Relaxed crystal structures

Ti2Fe3Si (P63/mmc), no spin, relaxed in r2SCAN:
{"group": "P6_3/mmc", "cell": {"a": 4.789, "c": 7.358}, "sites": [["Ti", "4f", "1/3", "2/3", 0.0619], ["Fe", "6h", 0.8264, 0.6528, 0.25], ["Si", "2a", 0, 0, 0]]}

Ti2Mn3Si (P63/mmc), relaxed in r2SCAN:
{"group": "P6_3/mmc", "cell": {"a": 4.85, "c": 7.861}, "sites": [["Ti", "4f", "1/3", "2/3", 0.0639], ["Mn", "6h", 0.8283, 0.6566, 0.25], ["Si", "2a", 0, 0, 0]]}

Ti2Mn3Si (P63/mmc), no spin, relaxed in r2SCAN:
{"group": "P6_3/mmc", "cell": {"a": 4.727, "c": 7.78}, "sites": [["Ti", "4f", "1/3", "2/3", 0.066], ["Mn", "6h", 0.8256, 0.6512, 0.25], ["Si", "2a", 0, 0, 0]]}

V2Co3Si (P63/mmc), relaxed in r2SCAN:
{"group": "P6_3/mmc", "cell": {"a": 4.695, "c": 7.283}, "sites": [["V", "4f", "1/3", "2/3", 0.0635], ["Co", "6h", 0.8281, 0.6562, 0.25], ["Si", "2a", 0, 0, 0]]}

TiV2Si3 (P63/mmc), relaxed in r2SCAN:
{"group": "P6_3/mmc", "cell": {"a": 5.138, "c": 7.414}, "sites": [["V", "4f", "1/3", "2/3", 0.0466], ["Si", "6h", 0.8207, 0.6414, 0.25], ["Ti", "2a", 0, 0, 0]]}
